Hf5TaW2C8 (P2/m)

This crystal was built from Ti3MoC4 (R-3m; itself a constructed crystal) by replacing Ti by Ta, then replacing Mo by W, then replacing 83.3% of the Ta by Hf in an ordered pattern.

Our DFT code relaxed the cell in r2SCAN, with our DFT code's soft PAW datasets, plane waves to 500 eV, Gaussian smearing of 0.1 eV. A copy was also relaxed with the hybrid HSE06 (our DFT code) and PBEsol (our DFT code).

Computing times, on virtual CPUs of a shared AMD EPYC server
Method | k-points | One run
r2SCAN (our DFT code) | 10×6×3 | 2.5 min on 1 CPU
r2SCAN (VASP) | 10×6×3 | not given
PBEsol (our DFT code) | 10×6×3 | 94 s on 1 CPU
HISS+SOC (our DFT code) | 10×6×3 | 14 min on 16 CPUs
HSE06 (our DFT code) | 10×6×3 | 2.7 min on 8 CPUs
One run is the wall time to compute the 16-atom cell from scratch, at fixed geometry with those k-points, plus any analysis of its bands, orbitals and charges, which differs between methods.

The formation energy's elemental references include diamond-cubic C. HSE06 tends to make a metal's bands too wide and its moments too large, so a GGA is often nearer to measurement. The density of states is a broadened average over interpolated bands, and can be 20% or more from the value at the Fermi level itself.

data_Hf5TaW2C8
_symmetry_space_group_name_H-M 'P2/m'
_symmetry_Int_Tables_number 10
_cell_length_a 5.558
_cell_length_b 3.206
_cell_length_c 10.635
_cell_angle_alpha 90
_cell_angle_beta 100.06
_cell_angle_gamma 90
loop_
_atom_site_label
_atom_site_fract_x
_atom_site_fract_y
_atom_site_fract_z
C1 0.1288 0 0.3848
C2 0.3726 0.5 0.6153
C3 0.8696 0.5 0.1258
C4 0.3795 0 0.124
Hf1 0 0 0
Ta1 0.5 0.5 0
Hf2 0.2487 0 0.7439
Hf3 0.2513 0.5 0.2542
W1 0 0.5 0.5
W2 0.5 0 0.5

At 0 K, the machine-learned potential MACE-MPA-0 finds no imaginary vibration in a supercell of 32 atoms. Its r2SCAN energy of mixing from Ta3WC4 and Hf3WC4 in the R-3m structure is −21 meV/atom.

Formation energy (eV/atom): r2SCAN gives −0.811, HSE06 gives −0.750, PBEsol gives −0.733
Volume per atom (Å³): r2SCAN gives 11.66, HSE06 gives 11.60, PBEsol gives 11.46
Density of states within 0.4 eV of E_F (states/eV per atom): r2SCAN gives 0.25, HSE06 gives 0.20, PBEsol gives 0.26

It has no band gap in r2SCAN, and the states at the Fermi level are mainly C p, W d and Hf d. It has none in HISS+SOC or HSE06 either.